Relaxed structures: In0.375Ga0.625Sb/InAs0.625Sb0.375 on InAs0.625Sb0.375(001)

Each layer is strained to the substrate's lattice, and an alloy is one quasirandom cell.

A superlattice of the two layers (As17Ga15In33Sb31), relaxed in r2SCAN:
96
Lattice="8.8417 0 0 0 8.8417 0 0 0 37.5878" pbc="T T T"
Ga 4.421 0.054 0.735
Ga 4.421 4.368 0.74
Ga 0 4.453 0.678
In 0 8.818 0.707
Sb 2.199 4.486 2.21
Sb 6.642 4.486 2.21
Sb 2.308 8.77 2.317
Sb 6.534 8.77 2.317
Ga 2.249 6.592 3.837
Ga 6.592 6.592 3.837
In 2.231 2.244 3.887
In 6.61 2.244 3.888
Sb 0 6.626 5.305
Sb 4.421 6.529 5.425
Sb 0 2.202 5.532
Sb 4.421 2.313 5.612
In 0 4.477 7.123
Ga 4.421 4.467 7.124
In 0 8.774 7.128
In 4.421 8.796 7.119
Sb 2.311 4.444 8.731
Sb 6.531 4.444 8.731
Sb 2.214 8.829 8.842
Sb 6.628 8.829 8.842
Ga 2.245 2.249 10.284
Ga 6.597 2.249 10.284
Ga 2.245 6.601 10.286
Ga 6.596 6.601 10.286
Sb 0 6.533 11.714
Sb 0 2.322 11.754
Sb 4.421 6.631 11.821
Sb 4.421 2.214 11.865
Ga 0 4.457 13.344
In 0 8.824 13.328
Ga 4.421 4.455 13.351
Ga 4.421 8.809 13.357
Sb 2.213 4.506 14.854
Sb 6.629 4.506 14.854
Sb 2.297 8.755 14.939
Sb 6.545 8.755 14.939
In 2.248 2.236 16.507
In 6.594 2.236 16.507
Ga 2.227 6.604 16.498
Ga 6.615 6.604 16.498
Sb 0 6.617 17.996
Sb 4.421 6.594 18.033
Sb 0 2.219 18.141
Sb 4.421 2.24 18.241
In 0 4.446 19.805
In 0 8.811 19.766
In 4.421 8.782 19.809
In 4.421 4.479 19.891
As 2.182 4.431 21.345
As 6.66 4.431 21.345
As 2.192 8.824 21.276
As 6.65 8.824 21.276
In 2.201 2.178 22.806
In 6.641 2.178 22.806
In 2.127 6.656 22.801
In 6.714 6.656 22.801
As 4.421 2.149 24.305
As 0 2.17 24.313
As 0 6.68 24.362
Sb 4.421 6.661 24.403
In 0 4.413 25.744
In 0 0.021 25.915
In 4.421 4.276 25.859
In 4.421 0.115 26.027
As 2.174 0.051 27.48
As 6.668 0.051 27.48
Sb 2.172 4.384 27.495
Sb 6.669 4.384 27.495
In 2.208 6.742 29.024
In 6.634 6.742 29.024
In 2.1 2.113 29.144
In 6.742 2.113 29.144
As 0 2.16 30.743
Sb 4.421 2.156 30.726
Sb 0 6.664 30.742
Sb 4.421 6.682 30.738
In 0 4.305 32.297
In 0 0.098 32.387
In 4.421 4.407 32.373
In 4.421 0.01 32.503
As 2.191 4.367 33.832
As 6.651 4.367 33.832
As 2.171 0.046 33.932
As 6.671 0.046 33.932
In 2.11 6.595 35.282
In 6.732 6.595 35.282
In 2.219 2.241 35.455
In 6.623 2.241 35.455
As 0 2.316 36.94
As 0 6.53 36.863
Sb 4.421 6.624 36.873
As 4.421 2.218 36.998
